Relaxed surfaces of Cd2Nb2O7 (Fd-3m)

Miller indices refer to the conventional cell with roughly a = 10.4 Å. A slab's termination, or an adsorbate's site, needn't be the most stable one. Unless it was free, the lattice is the bulk crystal's, which may come from another functional.

A (331) slab (20 Cd, 20 Nb and 70 O atoms), relaxed in r2SCAN+rVV10 with the first 44 atoms held:
110
Lattice="7.3267 0 0 3.6633 15.9682 0 0 0 26.5322" pbc="T T F"
O 1.832 1.536 11.089
Nb 3.663 0.84 11.253
Nb 7.327 0.84 11.253
Cd 5.495 8.825 11.253
Nb 9.158 8.825 11.253
O 5.495 0.145 11.417
O 3.253 7.658 11.95
O 7.737 7.658 11.95
O 5.495 13.592 12.011
O 9.158 13.027 12.144
O 4.074 2.427 12.339
O 6.916 2.427 12.339
Cd 1.832 3.782 12.441
Nb 5.495 3.782 12.441
Cd 3.663 11.766 12.441
Cd 7.327 11.766 12.441
O 4.074 5.137 12.544
O 6.916 5.137 12.544
O 5.495 10.505 12.738
O 9.158 9.94 12.872
O 4.074 15.874 12.933
O 6.916 15.874 12.933
O 5.495 7.419 13.466
Nb 3.663 6.723 13.63
Nb 7.327 6.723 13.63
Nb 5.495 14.708 13.63
Cd 9.158 14.708 13.63
O 1.832 6.028 13.794
O 4.074 13.541 14.327
O 6.916 13.541 14.327
O 5.495 3.507 14.388
O 1.832 2.942 14.521
O 3.253 8.31 14.716
O 7.737 8.31 14.716
Cd 3.663 1.681 14.818
Cd 7.327 1.681 14.818
Cd 5.495 9.665 14.818
Nb 9.158 9.665 14.818
O 3.253 11.02 14.921
O 7.737 11.02 14.921
O 5.495 0.42 15.116
O 5.495 15.823 15.249
O 4.074 5.789 15.31
O 6.916 5.789 15.31
O 3.354 6.939 7.316
O 7.636 6.939 7.316
Cd 5.495 6.984 7.626
O 1.832 1.139 7.71
Nb 1.832 7.909 7.739
O 3.111 9.532 7.698
O 7.879 9.532 7.698
Cd 3.741 15.961 7.986
Cd 7.249 15.961 7.986
O 5.495 14.108 8.116
O 4.015 4.089 8.246
O 6.975 4.089 8.246
O 9.158 15.068 8.192
O 5.495 10.844 8.405
O 9.158 11.736 8.596
Cd 1.832 2.96 8.844
Nb 5.495 3.222 8.936
Nb 3.595 10.908 8.858
Nb 7.395 10.908 8.858
O 4.178 1.768 9.607
O 6.813 1.768 9.607
O 1.832 7.665 9.622
O 5.495 7.073 9.872
Nb 5.495 13.807 9.895
Cd 3.649 5.782 10.029
Cd 7.341 5.782 10.029
O 3.993 12.468 10.004
O 6.997 12.468 10.004
Cd 9.158 13.959 10.077
O 4.112 15.192 10.259
O 6.878 15.192 10.259
O 1.832 4.642 10.415
O 5.495 4.222 10.537
O 3.341 9.883 10.453
O 7.649 9.883 10.453
O 9.158 13.382 15.818
Cd 1.832 4.689 15.896
Nb 3.657 12.568 16.049
Nb 7.334 12.568 16.049
Nb 5.495 4.769 16.13
O 5.495 11.951 16.278
O 5.495 8.654 16.775
O 9.158 9.305 16.775
Cd 9.158 15.315 16.915
O 3.966 3.514 16.953
O 7.024 3.514 16.953
O 3.716 0.892 17.1
O 7.274 0.892 17.1
Cd 3.662 7.458 17.097
Cd 7.328 7.458 17.097
O 1.832 6.39 17.182
O 4.093 14.289 17.193
O 6.897 14.289 17.193
Nb 5.495 15.515 17.152
O 5.495 5.821 17.597
O 3.09 11.756 17.638
O 7.9 11.756 17.638
Nb 3.583 2.291 18.259
Nb 7.407 2.291 18.259
Nb 9.158 10.306 18.351
Cd 5.495 10.02 18.484
O 1.832 0.772 18.675
O 1.832 3.174 18.66
O 5.495 2.242 18.956
O 3.402 9.637 19.119
O 7.588 9.637 19.119

A (331) slab (32 Cd, 32 Nb and 112 O atoms), relaxed in r2SCAN+rVV10 with the first 66 atoms held:
176
Lattice="7.3267 0 0 3.6633 15.9682 0 0 0 33.6635" pbc="T T F"
O 5.495 7.419 13.466
Nb 3.663 6.723 13.63
Nb 7.327 6.723 13.63
Nb 5.495 14.708 13.63
Cd 9.158 14.708 13.63
O 1.832 6.028 13.794
O 4.074 13.541 14.327
O 6.916 13.541 14.327
O 5.495 3.507 14.388
O 1.832 2.942 14.521
O 3.253 8.31 14.716
O 7.737 8.31 14.716
Cd 3.663 1.681 14.818
Cd 7.327 1.681 14.818
Cd 5.495 9.665 14.818
Nb 9.158 9.665 14.818
O 3.253 11.02 14.921
O 7.737 11.02 14.921
O 5.495 0.42 15.116
O 5.495 15.823 15.249
O 4.074 5.789 15.31
O 6.916 5.789 15.31
O 9.158 13.302 15.843
Cd 1.832 4.622 16.007
Nb 5.495 4.622 16.007
Nb 3.663 12.606 16.007
Nb 7.327 12.606 16.007
O 5.495 11.911 16.171
O 4.074 3.456 16.704
O 6.916 3.456 16.704
O 9.158 9.39 16.765
O 5.495 8.825 16.898
O 4.074 14.193 17.093
O 6.916 14.193 17.093
Cd 3.663 7.564 17.196
Cd 7.327 7.564 17.196
Nb 5.495 15.548 17.196
Cd 9.158 15.548 17.196
O 0.411 0.935 17.298
O 3.253 0.935 17.298
O 1.832 6.303 17.493
O 5.495 5.738 17.626
O 3.253 11.672 17.687
O 7.737 11.672 17.687
O 1.832 3.217 18.22
Nb 3.663 2.521 18.384
Nb 7.327 2.521 18.384
Cd 5.495 10.505 18.384
Nb 9.158 10.505 18.384
O 5.495 1.826 18.548
O 3.253 9.339 19.081
O 7.737 9.339 19.081
O 5.495 15.273 19.142
O 9.158 14.708 19.275
O 4.074 4.108 19.47
O 6.916 4.108 19.47
Cd 1.832 5.463 19.573
Nb 5.495 5.463 19.573
Cd 3.663 13.447 19.573
Cd 7.327 13.447 19.573
O 4.074 6.818 19.675
O 6.916 6.818 19.675
O 5.495 12.186 19.87
O 9.158 11.621 20.003
O 0.411 1.587 20.064
O 3.253 1.587 20.064
O 3.358 6.886 7.287
O 7.632 6.886 7.287
Cd 5.495 6.899 7.649
O 3.115 9.494 7.643
O 7.875 9.494 7.643
O 1.832 1.133 7.735
Nb 1.832 7.838 7.722
Cd 3.744 15.942 7.972
Cd 7.246 15.942 7.972
O 5.495 14.133 8.117
O 4.012 4.02 8.214
O 6.978 4.02 8.214
O 9.158 15.061 8.219
O 5.495 10.873 8.381
O 9.158 11.698 8.576
Cd 1.832 3.017 8.78
Nb 3.589 10.835 8.811
Nb 7.401 10.835 8.811
Nb 5.495 3.236 8.958
O 4.197 1.727 9.617
O 6.793 1.727 9.617
O 1.832 7.615 9.585
O 5.495 7.033 9.889
Nb 5.495 13.705 9.862
O 3.969 12.488 9.977
O 7.021 12.488 9.977
Cd 9.158 13.853 10.048
Cd 3.644 5.794 10.155
Cd 7.346 5.794 10.155
O 4.126 15.169 10.284
O 6.864 15.169 10.284
O 1.832 4.618 10.413
O 3.364 9.858 10.384
O 7.626 9.858 10.384
O 5.495 4.222 10.556
O 1.832 1.547 11.146
Nb 3.66 0.788 11.189
Nb 7.33 0.788 11.189
Cd 5.495 8.725 11.346
Nb 9.158 8.804 11.28
O 5.495 0.175 11.577
O 3.228 7.692 11.927
O 7.762 7.692 11.927
O 5.495 13.534 12.058
O 9.158 13.021 12.162
O 4.042 2.488 12.352
O 6.948 2.488 12.352
Cd 1.832 3.642 12.409
Cd 3.755 11.929 12.393
Cd 7.235 11.929 12.393
Nb 5.495 3.684 12.476
O 4.107 5.197 12.582
O 6.883 5.197 12.582
O 5.495 10.477 12.725
O 9.158 9.932 12.803
O 4.081 15.908 13
O 6.909 15.908 13
Cd 5.495 0.429 20.61
O 5.495 9.105 20.619
Nb 3.666 8.398 20.725
Nb 7.324 8.398 20.725
Nb 1.832 0.33 20.784
O 1.832 7.742 20.92
O 1.832 4.679 21.649
O 5.495 5.209 21.563
O 4.106 15.284 21.611
O 6.884 15.284 21.611
Cd 3.669 3.386 21.725
Cd 7.321 3.386 21.725
O 3.243 10.027 21.803
O 7.747 10.027 21.803
O 5.495 2.179 21.856
Cd 5.495 11.322 21.895
Nb 9.158 11.361 21.902
O 3.244 12.75 22.14
O 7.746 12.75 22.14
O 1.832 1.723 22.445
O 4.08 7.422 22.401
O 6.91 7.422 22.401
Cd 1.832 6.381 23.05
O 9.158 15.06 23.085
Nb 5.495 6.458 23.277
Nb 3.642 14.225 23.363
Nb 7.348 14.225 23.363
O 5.495 13.639 23.533
Cd 5.495 1.171 23.767
O 5.495 10.347 23.85
O 9.158 10.984 23.897
O 3.964 5.234 24.081
O 7.026 5.234 24.081
O 3.78 2.593 24.184
O 7.21 2.593 24.184
Cd 3.668 9.14 24.202
Cd 7.322 9.14 24.202
O 0.445 0.011 24.346
O 3.218 0.011 24.346
Nb 1.832 1.263 24.262
O 9.158 8.091 24.297
O 5.495 7.57 24.711
O 3.097 13.383 24.913
O 7.893 13.383 24.913
Nb 3.591 3.984 25.354
Nb 7.399 3.984 25.354
Nb 9.158 11.86 25.52
Cd 5.495 11.613 25.619
O 1.832 2.508 25.75
O 1.832 4.877 25.746
O 5.495 3.958 26.065
O 3.405 11.155 26.24
O 7.585 11.155 26.24
